Relaxed crystal structures

La2BeO4 (I4/mmm), relaxed in r2SCAN:
{"group": "I4/mmm", "cell": {"a": 3.619, "c": 13.053}, "sites": [["La", "4e", 0, 0, 0.3641], ["Be", "2a", 0, 0, 0], ["O", "4c", 0, 0.5, 0], ["O", "4e", 0, 0, 0.1734]]}
